Relaxed structures: amorphous Sb36Ge27In7Te30

A learned potential made each cell by melting and quenching, and DFT then relaxed it at 0 K.

A cell of the glass, with its volume free (Ge26In7Sb35Te29), relaxed in r2SCAN+rVV10:
97
Lattice="14.4099 0 0 0 14.4099 0 0 0 14.4099" pbc="T T T"
Te 3.208 0.306 0.247
Sb 11.433 5.456 0.247
Ge 4.445 12.354 0.226
Sb 1.069 3.341 0.516
In 5.702 1.793 0.607
Te 0.985 11.751 0.942
Sb 4.507 4.496 1.228
Sb 13.294 9.462 1.243
Te 11.003 12.128 1.155
Ge 8.954 13.987 1.486
Ge 0.552 7.336 1.584
Sb 7.279 10.238 1.567
Te 8.194 3.51 1.725
Ge 6.503 6.359 1.72
Sb 10.774 7.859 1.76
Ge 0.02 14.208 1.767
Ge 10.916 3.362 2.036
Sb 13.681 5.002 2.035
Sb 4.806 8.406 2.437
Sb 1.901 1.548 2.8
In 3.56 11.335 2.803
Ge 12.329 13.509 3.004
Te 6.125 0.499 3.276
In 8.647 6.626 3.391
Sb 2.386 7.091 3.535
Sb 9.392 10.657 3.482
Te 10.301 0.673 3.618
In 13.665 10.005 4.032
Ge 7.235 2.74 4.101
Te 13.833 1.937 4.487
Te 10.633 4.794 4.475
Te 2.407 13.543 4.65
Sb 5.394 4.702 4.673
Te 1.995 9.633 4.765
In 8.335 13.117 4.915
Ge 12.913 12.319 5.109
Te 5.587 11.401 5.249
Te 8.454 8.57 5.478
Ge 9.33 2.762 5.637
Te 12.741 7.843 5.555
Ge 5.715 8.691 5.564
Sb 3.251 3.032 5.701
Ge 0.09 14.153 5.815
Sb 0.992 4.787 5.909
Te 10.744 11.879 6.48
Te 6.74 0.438 7.033
Sb 11.112 1.094 7.052
Sb 2.514 6.908 7.207
Ge 6.117 4.724 7.316
Ge 0.156 8.352 7.368
Sb 3.743 12.158 7.38
Te 8.575 4.04 7.873
Ge 0.195 3.188 7.991
Sb 11.985 3.634 7.997
Ge 0.776 0.735 8.068
Ge 10.685 6.818 8.21
Sb 6.305 9.295 8.163
Te 0.204 10.809 8.413
Sb 4.147 3.321 8.502
In 8.893 1.283 8.832
Ge 5.817 13.14 8.808
Te 3.627 9.802 8.938
Te 13.312 6.637 8.96
Te 6.326 6.68 9.077
Ge 2.99 0.99 9.399
Sb 12.034 11.618 9.406
Te 10.33 9.245 9.459
Sb 2.883 5.636 9.826
Sb 8.002 12.001 9.777
Te 13.367 0.159 9.909
Ge 0.842 3.972 10.256
Ge 4.696 14.186 10.738
Sb 11.259 3.458 10.803
Te 9.912 5.95 10.768
Ge 8.249 14.384 11.023
Te 6.529 3.467 11.333
Ge 13.303 7.202 11.51
Sb 2.219 2.149 11.646
Te 1.266 8.377 11.609
Ge 11.19 8.521 11.935
Sb 3.998 11.862 11.892
Sb 6.72 10.663 11.962
Ge 0.594 0.035 12.087
Sb 13.541 4.587 12.22
Te 12.533 11.004 12.22
Ge 6.308 1.008 12.331
Sb 5.621 7.44 12.278
Te 10.507 13.98 12.257
In 0.982 11.54 12.375
Sb 4.384 4.768 12.69
Sb 7.838 6.47 13.782
Sb 2.103 6.822 13.862
Te 13.541 1.286 14.065
Te 9.549 1.478 14.064
Sb 9.137 8.998 14.07
Sb 3.991 8.939 14.168
Sb 7.163 12.485 14.179

A cell of the glass, with its volume free (Ge28In7Sb37Te31), relaxed in r2SCAN+rVV10:
103
Lattice="14.6857 0 0 0 14.6857 0 0 0 14.6857" pbc="T T T"
Sb 1.492 10.366 0.019
Sb 9.236 10.436 0.103
Sb 12.631 7.352 0.196
Te 2.15 13.702 0.462
Te 13.188 1.307 0.562
Sb 3.39 1.768 0.706
Te 10.091 3.93 1.081
Ge 7.328 7.672 1.244
In 8.022 1.798 1.304
Te 5.345 12.481 1.264
Sb 13.558 10.212 1.431
Ge 11.71 13.997 1.582
Sb 3.873 9.775 1.723
Te 5.709 5.671 2.17
Te 1.957 7.438 2.42
In 7.763 11.588 2.545
Te 13.768 4.809 2.662
Te 5.545 1.888 2.833
Ge 1.069 13.397 2.874
Ge 13.333 12.539 2.975
Te 9.871 0.442 3.136
Sb 10.041 7.292 3.135
Ge 11.627 2.823 3.171
Te 10.63 11.276 3.276
Te 6.637 9.123 3.436
Ge 4.77 14.062 3.503
Ge 3.91 6.415 3.946
Sb 2.594 11.239 3.946
Te 1.582 1.01 3.96
Sb 12.779 6.878 4.283
Sb 0.603 9.022 4.365
Sb 2.745 4.157 4.756
Te 7.042 13.276 4.835
Sb 8.247 5.954 4.914
Ge 9.977 9.333 4.907
In 13.633 1.552 5.081
Sb 9.964 3.756 5.273
Sb 5.116 11.293 5.657
Ge 10.482 13.217 5.693
Te 13.235 13.302 5.667
Sb 13.615 4.541 5.809
Sb 5.256 3.646 6.101
Sb 4.403 8.044 6.077
Sb 8.12 1.921 6.518
Ge 1.767 7.77 6.481
Te 12.143 9.498 6.508
Ge 1.398 5.321 6.842
In 1.257 11.842 6.757
Te 8.113 10.079 6.914
Ge 11.34 4.831 7.446
Te 3.92 13.214 7.39
Te 10.573 0.675 7.478
Ge 5.26 5.907 7.539
Sb 9.631 7.03 7.479
Ge 10.399 11.343 7.482
Te 0.256 1.816 7.972
Sb 0.324 9.072 8.347
Sb 3.851 2.514 8.421
Ge 13.315 14.454 8.588
Ge 7.502 5.901 8.693
Ge 8.103 3.48 8.766
Sb 13.574 6.607 8.914
Te 6.928 14.535 9.017
Sb 3.155 5.246 9.15
Te 4.596 9.108 9.459
Te 0.5 12.698 9.493
Sb 10.691 3.319 9.633
In 5.393 12.045 9.654
Ge 2.529 14.544 9.94
Sb 11.277 7.864 10.038
In 9.591 14.509 10.123
Sb 7.709 10.298 10.241
Te 10.245 11.685 10.225
Sb 6.126 2.275 10.299
Ge 14.088 2.624 10.542
Sb 2.106 9.292 10.648
Ge 0.395 5.196 10.688
Sb 6.931 7.014 11.133
Te 12.534 0.309 11.203
Ge 10.845 5.508 11.221
Sb 4.874 5.037 11.752
Te 1.496 1.472 11.906
Te 13.429 10.216 11.932
Te 3.904 13.07 11.882
Ge 8.023 3.457 11.997
Ge 1.456 7.057 12.007
Ge 1.414 11.622 12.111
Sb 9.179 1.108 12.65
Te 13.072 4.953 12.698
Sb 10.724 8.455 13.036
Sb 7.054 11.127 13.02
Ge 5.006 1.284 13.129
Sb 8.933 6.026 13.071
In 14.506 14.143 13.3
Ge 14.683 8.41 13.477
Ge 11.383 2.619 13.628
Sb 3.303 6.348 13.817
Te 5.698 8.767 13.821
Te 6.245 3.614 13.996
Ge 13.099 11.849 14.006
Sb 10.621 12.839 14.042
Sb 7.102 14.492 14.108
Te 1.754 4.134 14.594

A cell of the glass, with its volume free (Ge26In7Sb35Te29), relaxed in r2SCAN+rVV10:
97
Lattice="14.3501 0 0 0 14.3501 0 0 0 14.3501" pbc="T T T"
Sb 13.259 12.177 0.039
Ge 7.184 5.008 0.109
Sb 7.957 11.325 0.239
Ge 9.474 13.548 0.228
Ge 3.013 5.457 0.508
Te 13.584 8.089 0.473
Sb 0.563 0.122 0.786
Ge 8.299 1.328 0.825
Sb 9.315 3.838 1.217
Sb 5.684 12.911 1.39
Ge 5.208 5.173 1.573
In 6.737 8.752 1.584
Ge 0.158 10.398 1.615
Te 12.127 1.429 1.654
Te 9.695 7.742 1.697
Ge 11.411 13.141 1.674
Te 14.04 4.249 1.948
Sb 4.697 2.567 2.065
Ge 9.886 10.463 2.141
Sb 1.458 6.515 2.428
Ge 12.103 7.682 2.704
Ge 3.397 8.828 2.946
Te 7.881 0.663 3.364
Te 5.325 10.912 3.414
Te 5.315 6.901 3.589
Te 2.172 12.726 3.561
Sb 12.686 10.136 3.724
Ge 12.478 5.383 3.774
Sb 1.884 2.634 3.857
Sb 11.375 12.931 4.338
Ge 10.29 1.291 4.354
Sb 8.469 9.767 4.401
Sb 10.087 4.183 4.452
In 14.1 13.558 4.808
Sb 2.413 5.297 4.919
In 6.591 3.084 5.009
Te 13.856 2.041 5.446
Te 3.975 1.348 5.491
Ge 6.323 13.256 5.607
Te 2.779 9.018 5.659
Te 14.075 5.859 5.871
Sb 7.939 6.828 6.041
Te 10.435 8.159 5.992
In 14.194 9.122 6.029
Ge 2.696 11.696 5.971
Te 8.577 11.911 6.218
Ge 9.73 1.412 6.782
Te 0.348 12.07 7.193
Sb 10.636 3.883 7.273
Te 7.226 0.943 7.36
Ge 0.967 1.684 7.657
Te 6.511 8.656 7.688
Sb 4.767 12.19 7.689
Te 5.393 4.295 7.826
Te 11.4 13.999 7.821
Sb 3.433 0.466 8.191
Ge 12.02 6.432 8.163
Sb 1.592 4.233 8.354
Sb 8.331 5.156 8.442
Sb 11.037 10.531 8.422
Te 13.273 8.796 8.917
Ge 13.4 0.903 8.989
Te 2.373 7.615 9.043
In 5.077 6.781 9.288
Ge 13.671 5.021 9.576
Te 7.745 12.176 9.64
Sb 5.104 2.364 9.924
Sb 8.846 9.399 10.087
Sb 2.889 11 10.137
Te 12.214 2.894 10.201
Te 10.314 6.665 10.245
In 11.377 12.327 10.714
Te 2.751 3.586 10.908
Te 14.177 13.536 10.892
Sb 8.759 3.675 11.293
Te 8.293 0.93 11.446
Sb 5.209 9.818 11.433
Sb 3.517 13.562 11.377
Ge 1.644 7.509 11.545
Ge 5.507 6.074 11.807
In 12.439 8.061 11.954
Sb 0.702 10.004 11.951
Sb 6.213 12.447 12.007
Sb 14.156 5.66 12.084
Ge 10.487 14.221 12.43
Ge 6.301 3.761 12.469
Te 10.439 10.08 12.481
Sb 0.087 1.543 12.62
Ge 3.513 6.917 13
Te 7.601 7.215 13.041
Sb 10.857 4.235 13.204
Ge 11.869 1.766 13.34
Sb 5.877 1.42 13.999
Sb 4.291 9.172 14.116
Ge 2.028 10.517 14.21
Sb 3.067 12.978 14.2
Sb 2.677 2.872 14.336

A cell of the glass, with its volume free (Ge28In7Sb37Te31), relaxed in r2SCAN+rVV10:
103
Lattice="14.7486 0 0 0 14.7486 0 0 0 14.7486" pbc="T T T"
In 10.849 14.467 -0.001
Sb 7.683 5.428 0.06
Sb 1.831 13.172 0.11
Sb 11.151 8.109 0.263
Te 9.07 12.316 0.347
Sb 0.371 5.35 0.546
Sb 6.208 0.482 0.904
Ge 0.031 2.755 1.011
Ge 13.269 11.647 1.157
Ge 8.817 1.105 1.336
Ge 10.793 4.063 1.557
Ge 9.722 6.331 1.656
Sb 0.172 8.407 1.673
Te 6.982 9.527 1.667
Te 13.127 14.232 1.775
Sb 2.561 2.051 2.054
Te 6.381 4.032 2.078
Sb 2.812 5.365 2.067
Sb 3.058 8.29 2.072
Sb 5.257 12.808 2.269
Te 11.092 10.64 2.384
Ge 12.803 2.922 2.622
Te 0.423 11 2.824
Sb 2.615 14.017 2.78
Sb 8.961 2.96 3.274
Sb 6.13 7.057 3.576
Sb 13.131 5.394 3.718
Ge 3.671 10.314 4.024
Ge 7.926 10.363 4.02
Sb 11.574 13.282 4.224
Sb 8.906 6.359 4.267
Te 8.118 13.013 4.304
Sb 12.278 9.055 4.445
Te 1.363 2.504 4.645
Sb 1.243 5.35 4.569
Te 5.329 1.146 4.695
Sb 11.279 1.819 4.867
Ge 9.659 8.813 5.014
Sb 5.86 9.337 5.337
Te 1.887 8.857 5.515
Ge 1.231 13.254 5.473
Te 4.698 5.461 5.614
Sb 13.513 0.09 5.815
In 7.358 2.864 5.806
Te 12.839 11.364 5.998
In 5.054 13.092 5.954
Sb 11.877 4.378 6.16
Ge 3.576 2.245 6.45
Ge 8.813 13.399 6.958
Te 9.419 1.262 7.162
Ge 6.897 5.278 7.279
Ge 3.898 7.571 7.274
Te 13.521 7.595 7.282
Sb 1.681 11.047 7.327
Te 2.661 14.586 7.367
Te 14.042 3.248 7.607
Te 9.573 9.092 7.623
In 6.824 9.469 8.161
Sb 10.977 12.163 8.449
Te 1.995 6.008 8.548
Te 6.653 13.703 8.464
Sb 12.501 14.653 8.513
Te 5.957 3.163 8.723
Ge 14.726 9.491 8.692
Sb 4.61 11.21 8.653
Sb 9.923 5.882 8.981
Te 5.995 6.999 9.323
Ge 12.477 6.616 9.469
Te 14.697 13.143 9.606
Ge 13.126 11.033 9.77
Ge 13.13 4.259 9.867
Te 1.648 2.174 9.98
In 3.663 4.222 10.075
Ge 1.596 8.182 10.053
Te 10.679 3.401 10.228
Ge 3.644 9.441 10.493
Te 9.568 13.249 10.79
Sb 4.102 13.654 10.997
In 7.041 4.655 11.465
Te 9.211 7.135 11.491
Te 2.194 11.397 11.535
Ge 0.078 3.562 11.559
Ge 12.888 7.724 11.646
Te 5.801 1.507 11.837
Sb 6.97 10.247 11.866
Sb 11.93 10.19 12.013
Te 11.729 14.515 12.06
Ge 0.537 7.575 12.176
Sb 4.974 8.276 12.526
Sb 2.036 0.252 12.598
Ge 1.283 5.323 12.83
Ge 5.614 12.375 12.807
Sb 3.876 4.872 12.857
Sb 11.335 6.011 12.98
Sb 14.205 11.446 13.349
Sb 7.487 14.19 13.303
Te 13.704 2.062 13.447
Sb 3.888 2.109 13.821
Ge 0.941 9.261 13.966
In 8.8 9.605 14.062
Te 9.287 3.045 14.191
Ge 3.415 9.491 14.394
Ge 4.138 11.842 14.733

A cell of the glass, with its volume free (Ge26In7Sb35Te29), relaxed in r2SCAN+rVV10:
97
Lattice="14.473 0 0 0 14.473 0 0 0 14.473" pbc="T T T"
Te 9.658 12.769 0.057
Te 6.718 7.604 0.175
Ge 10.305 6.432 0.701
Ge 0.358 9.527 0.705
Sb 12.776 2.841 0.811
Sb 14.44 5.187 0.824
Sb 9.511 8.928 1.037
Ge 1.041 11.89 1.048
Sb 13.394 13.497 1.187
Te 4.162 9.635 1.621
Te 6.13 0.102 1.756
Sb 12.359 9.247 1.79
Ge 7.72 12.509 1.799
Sb 8.158 3.686 1.937
Te 2.439 0.724 1.976
Sb 1.334 7.753 2.515
Sb 10.805 4.585 2.59
Ge 6.441 10.457 2.623
Sb 3.944 5.743 2.68
Sb 11.921 11.792 2.962
Sb 2.825 11.835 3.074
In 3.184 3.084 3.192
Ge 0.003 0.993 3.297
Sb 6.743 5.723 3.496
In 8.372 1.486 3.766
Sb 8.493 9.177 3.883
Te 11.268 0.814 3.997
Sb 13.222 7.605 3.991
Sb 9.183 12.064 4.072
Ge 2.011 9.615 4.37
Te 0.557 3.447 4.56
Te 5.599 12.018 4.686
Ge 13.451 11.798 5.149
Te 4.918 1.932 5.202
Sb 0.891 13.639 5.208
Sb 3.175 5.799 5.473
Ge 14.306 9.529 5.545
Sb 9.56 5.876 5.606
Ge 6.214 8.467 5.693
Ge 3.67 8.331 5.783
Sb 7.8 14.039 5.932
Sb 5.925 4.72 6.1
Te 8.625 3.283 6.205
Te 10.955 9.021 6.356
Sb 10.474 0.462 6.671
Sb 11.367 12.111 6.755
Ge 6.136 10.633 6.939
Te 13.975 6.201 6.975
Sb 3.184 0.885 7.171
Sb 13.809 0.559 7.311
Sb 1.103 2.862 7.295
Sb 7.453 6.852 7.478
Sb 11.318 6.075 7.988
Ge 14.349 8.692 7.96
Te 8.325 11.582 8.084
Te 2.68 8.298 8.29
Te 4.4 12.106 8.501
Te 7.155 1.162 8.593
Te 11.481 3.241 8.722
In 1.921 5.442 8.895
Ge 11.749 9.135 9.009
Ge 4.672 1.86 9.252
Sb 12.559 11.843 9.36
In 8.09 4.315 9.479
Sb 9.026 8.859 9.452
Te 0.858 0.191 9.715
Te 4.626 4.419 9.688
Ge 6.514 13.29 9.795
Te 10.506 13.644 10.189
Te 5.796 8.191 10.472
Ge 12.942 3.676 10.823
Ge 0.096 5.534 10.944
In 4.202 10.452 10.857
Te 1.432 10.507 11.103
Te 9.768 6.36 11.162
Te 4.394 0.131 11.33
Ge 13.808 1.491 11.526
Sb 13.128 7.695 11.722
In 8.208 12.679 11.964
Te 9.457 9.966 12.065
Te 8.395 1.375 12.177
Ge 11.897 0.069 12.3
Ge 2.762 2.942 12.414
Ge 6.935 9.233 12.608
Sb 11.338 4 12.944
Ge 0.857 8.642 12.902
Ge 1.353 4.937 12.995
Sb 13.079 12.241 13.03
Te 2.899 7.055 13.12
Sb 1.4 13.05 13.075
Te 5.6 11.507 13.16
In 5.985 1.242 13.59
Sb 8.406 5.346 13.565
Sb 0.83 1.429 13.792
Ge 12.411 6.263 13.872
Ge 10.26 1 14.143
Te 4.659 3.6 14.156

A cell of the glass, with its volume free (Ge28In7Sb37Te31), relaxed in r2SCAN+rVV10:
103
Lattice="14.7604 0 0 0 14.7604 0 0 0 14.7604" pbc="T T T"
Ge 11.427 4.549 0.021
Sb 0.784 4.849 0.025
Sb 11.387 8.972 0.082
Sb 12.322 1.973 0.204
Te 8.818 4.389 0.561
Ge 4.464 7.427 0.599
Sb 5.981 1.358 0.91
In 13.963 11.546 1.016
Te 6.97 8.381 1.108
Te 3.535 12.05 1.141
Te 0.616 9.172 1.681
Sb 4.942 4.999 1.759
Ge 6.125 11.949 1.758
Te 12.542 5.977 1.915
Sb 3.295 1.205 2.033
Sb 2.241 5.893 2.329
Te 14.745 14.028 2.251
Te 9.517 13.238 2.537
In 8.14 6.168 2.641
Te 10.979 2.102 2.724
Ge 6.239 9.912 3.128
Te 10.02 8.143 3.311
Te 12.221 10.996 3.415
Sb 6.414 14.015 3.439
In 12.143 14.07 3.574
Te 14.564 2.55 3.724
Ge 3.729 13.941 3.796
Ge 12.372 4.123 3.987
Te 3.917 9.198 4.093
Ge 1.798 4.081 4.284
Sb 4.048 2.655 4.413
Sb 1.423 12.609 4.547
Ge 14.481 10.336 4.615
Te 7.642 4.382 4.703
Te 14.727 7.636 4.79
Sb 5.154 6.623 4.858
Sb 8.264 9.787 4.885
Sb 11.278 6.845 5.73
Sb 9.221 0.807 5.851
Sb 7.574 13.039 5.881
Ge 3.496 0.461 5.957
Ge 7.037 7.873 6.346
Te 11.806 14.515 6.356
Sb 0.9 0.07 6.627
Ge 1.69 4.865 6.633
In 11.234 9.496 6.821
Sb 4.816 11.268 6.839
Sb 8.773 5.864 6.94
Te 13.52 11.061 7.011
Ge 4.027 5.598 7.134
Sb 5.921 0.29 7.18
Ge 0.304 6.86 7.252
Sb 2.035 10.814 7.309
Sb 12.475 3.083 7.62
Sb 5.855 3.647 7.785
Sb 0.624 2.856 8.116
Te 12.687 5.977 8.292
Te 8.841 1.656 8.481
Sb 5.981 9.101 8.536
Te 9.162 10.419 8.489
Ge 5.314 13.039 8.819
Ge 3.918 7.382 8.856
Sb 1.485 13.148 8.978
Sb 3.599 2.291 9.143
Sb 1.511 8.5 9.092
Sb 10.702 13.322 9.508
Te 8.2 7.218 9.763
Ge 6.61 5.142 9.874
In 13.494 12.498 9.968
Sb 0.582 4.928 10.229
Sb 7.65 12.9 10.216
Ge 11.855 2.66 10.267
Ge 10.32 4.683 10.262
Te 12.865 9.612 10.393
Sb 3.748 14.386 10.484
Ge 4.455 5.891 10.805
Ge 10.481 10.835 10.875
Ge 2.896 3.996 11.13
Ge 11.24 0.476 11.31
Ge 0.587 1.055 11.312
Te 6.803 0.47 11.649
Te 8.087 3.763 11.566
Te 4.292 10.956 11.74
Sb 13.846 3.224 11.943
Sb 7.076 10.801 12.178
Te 11.669 5.937 12.41
Te 13.446 14.232 12.414
Sb 9.93 8.22 12.455
Te 5.438 7.337 12.777
Te 1.262 7.027 12.949
In 13.755 8.894 13.111
Te 0.626 11.32 13.112
In 8.046 6.179 13.169
Ge 3.378 13.211 13.24
Ge 2.709 3.393 13.515
Sb 9.853 1.055 13.575
Te 1.682 1.019 13.783
Ge 5.623 14.254 13.774
Te 11.529 11.695 13.933
Sb 5.255 3.603 14.072
Ge 7.218 12.453 14.307
Sb 2.624 9.58 14.449
Ge 9.54 13.34 14.714
